Relaxed surfaces of MoFePbBiO6F (Cc)

Miller indices refer to the conventional cell with roughly a = 10.7 Å, b = 10.4 Å, c = 7.7 Å, beta = 136.8°. A slab's termination, or an adsorbate's site, needn't be the most stable one. Unless it was free, the lattice is the bulk crystal's, which may come from another functional.

A (021) slab (6 Bi, 6 F, 6 Fe, 6 Mo, 36 O and 6 Pb atoms, net moment 0.9 μB), relaxed in r2SCAN+rVV10 with the first 28 atoms held:
66
Lattice="7.4537 0 0 0.3771 10.9975 0 0 0 27.9681" pbc="T T F"
O 2.55 6.833 12.305
O 1.68 9.482 12.334
O 6.34 9.583 12.273
F 5.34 6.916 12.355
Mo 3.776 5.465 12.701
Fe 7.791 10.912 12.742
Bi 7.189 4.932 12.934
Pb 4.395 10.915 13.058
O 5.993 1.204 13.233
O 1.416 1.347 13.17
F 2.346 4.139 13.21
O 5.256 4.095 13.19
Pb 1.744 8.126 14.268
O 0.154 3.368 14.382
O 3.58 2.114 14.458
O 4.07 6.114 14.48
Fe 5.587 2.602 14.609
Mo 1.899 2.648 14.712
O 0.404 10.352 14.735
O 7.226 6.113 14.789
O 3.742 8.857 14.943
Bi 5.554 7.612 14.999
O 5.963 1.21 16.028
O 2.299 3.961 15.996
F 1.299 1.294 16.078
O 5.092 3.86 16.057
Mo 7.566 10.84 16.424
Fe 3.749 5.29 16.465
O 0.676 10.404 7.202
O 6.116 0.9 8.699
F 1.571 1.17 8.681
Mo 0.457 10.906 8.796
Bi 3.828 10.145 9.161
F 6.585 9.471 9.418
O 1.813 9.534 9.554
O 4.218 8.398 10.329
O 3.602 0.322 10.836
O 0.169 0.684 10.847
O 7.616 7.359 10.77
Pb 5.656 2.307 11.049
Mo 6.063 8.286 11.019
O 4.084 4.953 11.089
Fe 1.969 8.198 11.063
Bi 1.73 2.089 11.172
O 7.555 3.418 11.276
F 6.12 9.448 16.711
Bi 3.585 10.289 16.728
Pb 0.309 5.093 16.803
O 5.123 6.791 16.917
O 1.649 9.442 16.852
O 2.394 6.314 17.306
Pb 5.404 2.475 17.876
Fe 1.843 7.906 18.078
O 7.098 0.094 18.246
O 7.378 7.35 18.165
O 3.921 8.784 18.247
O 7.533 2.849 18.327
Mo 5.65 7.691 18.597
O 2.692 0.536 18.691
Bi 1.48 2.046 19.62
O 5.132 6.476 19.65
O 1.605 8.843 19.726
O 6.052 9.123 19.738
Fe 7.687 10.09 19.827
Pb 3.454 9.976 20.296
O 0.63 0.498 20.761
